Relaxed structures: R-3m NaTmS2(10-14) on I-42d CuInSe2(110)

3 cells of NaTmS2(10-14) on 2 of CuInSe2(110), with [20-2-1] along [1-10]; the film is strained by +3.0% and −0.6% in the plane and −0.4% along its normal. The learned potential PET-MAD placed the film on the substrate, for up to three pairs of terminations. DFT then relaxed up to 6 Å on each side of the interface, with the rest of the substrate held and the rest of the film rigid, and the same atoms of each slab alone.

The interface (22 Cu, 22 In, 21 Na, 42 S, 44 Se and 21 Tm atoms), relaxed in r2SCAN+rVV10:
172
Lattice="4.7131 6.689 0 -9.4933 6.689 0 0 0 53.76" pbc="T T F"
Se -6.941 7.616 6.754
Se 0.162 7.616 6.754
Se -2.388 4.078 6.921
Se -4.778 10.767 6.921
In -9.012 6.515 7.625
In -1.908 6.515 7.625
Cu -6.826 9.763 7.642
Cu 0.277 9.763 7.642
Cu -6.184 6.815 8.863
Cu 0.919 6.815 8.863
Se -5.91 4.343 8.966
Se 1.193 4.343 8.966
In -1.187 3.265 9.068
In -3.577 9.954 9.068
Se -3.761 7.378 9.198
Se 3.342 7.378 9.198
Se -7.209 7.451 10.967
Se -0.106 7.451 10.967
In -4.744 3.377 11.09
In 2.359 3.377 11.09
Cu -2.399 6.683 11.074
Cu 4.705 6.683 11.074
Se -2.302 4.273 11.224
Se -4.692 10.962 11.224
Se -1.115 0.937 13.015
Se -3.506 7.626 13.015
Cu -1.195 3.345 13.138
In -5.942 6.689 13.138
In 1.161 6.689 13.138
Cu -3.585 10.034 13.138
Se 1.099 4.08 13.262
Se -1.291 10.769 13.262
Se -2.453 4.08 15.06
Se -4.843 10.769 15.06
In 0 0 15.184
Cu -4.747 3.344 15.184
Cu 2.357 3.344 15.184
In -2.39 6.689 15.184
Se -7.057 7.626 15.308
Se 0.046 7.626 15.308
Se -5.862 4.282 17.106
Se 1.241 4.282 17.106
In -1.195 3.345 17.23
Cu -5.942 6.689 17.23
Cu 1.161 6.689 17.23
In -3.585 10.034 17.23
Se -3.648 7.424 17.353
Se 3.455 7.424 17.353
Se -7.199 7.424 19.152
Se -0.096 7.424 19.152
Cu 0 0 19.275
In -4.747 3.344 19.275
In 2.357 3.344 19.275
Cu -2.39 6.689 19.275
Se -2.31 4.282 19.399
Se -4.701 10.971 19.399
Se -1.115 0.937 21.198
Se -3.506 7.626 21.198
Cu -1.195 3.345 21.321
In -5.942 6.689 21.321
In 1.161 6.689 21.321
Cu -3.585 10.034 21.321
Se 1.099 4.08 21.445
Se -1.291 10.769 21.445
Se -4.956 10.839 23.149
Se -2.403 4.003 23.26
In -2.33 6.611 23.309
Cu 0.028 9.946 23.299
Se -7.169 7.732 23.385
Cu 2.242 3.462 23.504
In 4.626 6.744 23.465
Se 0.099 7.561 23.538
Se -5.861 4.345 25.095
In -3.486 9.962 25.081
Cu -6.102 6.72 25.224
Se -3.787 7.415 25.308
In -1.219 3.306 25.494
Se 1.211 4.314 25.518
Cu 1.198 6.742 25.574
Se 3.501 7.395 25.797
Cu -2.227 6.635 26.844
Se -4.605 10.847 27.244
In -4.906 3.487 27.345
Se -7.037 7.174 27.325
In -6.905 9.666 27.345
Se -0.198 7.593 27.376
Se -2.462 4.401 27.491
Cu -4.62 13.249 27.739
S -1.321 10.762 29.624
Tm -4.018 10.45 30.001
Na -0.228 2.618 30.092
Na -6.335 7.031 30.056
S -3.522 7.798 30.142
Tm -0.814 8.088 30.11
S -6.772 10.084 30.051
S -4.59 13.12 30.053
Na -3.156 4.831 30.221
S -0.306 5.482 30.276
Tm 2.294 6.128 30.279
S 1.769 8.642 30.255
S -4.09 10.392 32.699
Tm -3.581 7.729 32.831
S -0.936 8.145 32.816
Na -2.795 2.141 32.944
Na -5.921 4.342 32.854
Tm -0.428 5.481 32.898
S 2.271 5.883 32.873
Na -9.104 6.611 32.866
S -6.258 7.277 32.92
Tm -6.767 9.921 32.865
S 0.086 2.819 32.963
S -3.106 5.066 32.967
Tm 0.041 2.766 35.643
Tm -3.124 4.996 35.643
S -0.469 5.45 35.57
Na 2.398 6.111 35.642
Tm -6.288 7.226 35.643
S -3.633 7.68 35.57
Na -0.767 8.34 35.642
S -6.798 9.909 35.57
Na -3.931 10.57 35.642
S -2.611 2.309 35.715
S -5.776 4.539 35.715
S -8.94 6.769 35.715
S -0.02 2.727 38.339
S -3.184 4.957 38.339
S -6.349 7.186 38.339
Tm -2.675 2.273 38.412
Tm -5.839 4.503 38.412
Na -0.317 5.617 38.411
Tm -9.003 6.732 38.412
Na -3.482 7.847 38.411
Na -6.646 10.077 38.411
S 2.551 6.276 38.484
S -0.613 8.505 38.484
S -3.778 10.735 38.484
S -2.735 2.234 41.108
S -5.9 4.463 41.108
S -9.064 6.693 41.108
Na 0.132 2.894 41.181
Na -3.033 5.124 41.181
Tm 2.488 6.239 41.181
Na -6.197 7.354 41.181
Tm -0.677 8.469 41.181
Tm -3.841 10.698 41.181
S -0.164 5.782 41.253
S -3.329 8.012 41.253
S -6.493 10.242 41.253
S 2.46 6.178 43.938
S -0.704 8.408 43.938
S -3.869 10.638 43.938
Na -2.605 2.356 44.02
S 0.234 3.021 43.998
Na -5.77 4.585 44.02
S -2.93 5.251 43.998
Tm -0.221 5.736 44.019
Na -8.934 6.815 44.02
S -6.095 7.481 43.998
Tm -3.385 7.966 44.019
Tm -6.55 10.196 44.019
Tm 0.131 2.877 46.642
Tm -3.033 5.106 46.642
Tm -6.198 7.336 46.642
S -0.323 5.589 46.748
S -3.487 7.819 46.748
S -6.652 10.048 46.748
Na 2.571 6.337 46.814
Na -0.594 8.566 46.814
Na -3.758 10.796 46.814
S -2.491 2.516 46.922
S -5.655 4.745 46.922
S -8.82 6.975 46.922

The strained slab of R-3m NaTmS2(10-14) alone (21 Na, 42 S and 21 Tm atoms), relaxed in r2SCAN+rVV10:
84
Lattice="4.7131 6.689 0 -9.4933 6.689 0 0 0 30.24" pbc="T T F"
S 1.75 8.583 6.693
S -1.414 10.812 6.693
S -4.579 13.042 6.693
Na -0.12 2.568 6.774
Na -3.285 4.799 6.774
Na -6.45 7.028 6.773
S -0.367 5.578 6.87
S -3.531 7.808 6.87
S -6.696 10.038 6.87
Tm 2.315 6.025 6.993
Tm -0.849 8.254 6.993
Tm -4.013 10.484 6.993
Na -2.796 2.127 9.547
Na -5.959 4.355 9.548
Na -9.125 6.586 9.548
S 0.037 2.791 9.647
S -3.127 5.021 9.647
Tm -0.471 5.431 9.564
S 2.216 5.883 9.574
S -6.291 7.25 9.647
Tm -3.636 7.66 9.564
S -0.949 8.113 9.574
Tm -6.8 9.89 9.564
S -4.113 10.342 9.574
S -0.514 5.401 12.279
S -3.679 7.63 12.279
S -6.843 9.86 12.279
S -2.656 2.26 12.425
Tm -0.004 2.717 12.352
S -5.821 4.49 12.425
Tm -3.169 4.947 12.352
Na 2.353 6.061 12.352
S -8.985 6.72 12.425
Tm -6.333 7.176 12.352
Na -0.812 8.291 12.352
Na -3.976 10.521 12.352
S -0.065 2.678 15.048
S -3.23 4.907 15.048
S -6.394 7.137 15.048
Tm -2.72 2.224 15.121
Tm -5.884 4.453 15.121
Na -0.363 5.568 15.121
Tm -9.049 6.683 15.121
Na -3.527 7.798 15.121
Na -6.691 10.027 15.121
S 2.506 6.226 15.194
S -0.659 8.456 15.194
S -3.823 10.686 15.194
S -2.78 2.184 17.817
S -5.945 4.414 17.817
S -9.109 6.644 17.817
Na 0.087 2.845 17.89
Na -3.078 5.075 17.89
Tm 2.442 6.19 17.89
Na -6.242 7.304 17.89
Tm -0.722 8.419 17.89
Tm -3.886 10.649 17.89
S -0.209 5.733 17.963
S -3.374 7.963 17.963
S -6.538 10.192 17.963
S 2.415 6.129 20.647
S -0.749 8.359 20.647
S -3.914 10.588 20.647
Na -2.651 2.306 20.729
S 0.189 2.972 20.708
Na -5.815 4.536 20.729
S -2.975 5.202 20.708
Tm -0.266 5.687 20.728
Na -8.979 6.766 20.729
S -6.14 7.431 20.708
Tm -3.43 7.917 20.728
Tm -6.595 10.146 20.728
Tm 0.086 2.827 23.351
Tm -3.078 5.057 23.351
Tm -6.243 7.287 23.351
S -0.368 5.54 23.458
Na 2.525 6.287 23.524
S -3.533 7.769 23.458
Na -0.639 8.517 23.524
S -6.697 9.999 23.458
Na -3.804 10.747 23.524
S -2.536 2.466 23.632
S -5.701 4.696 23.632
S -8.865 6.926 23.632
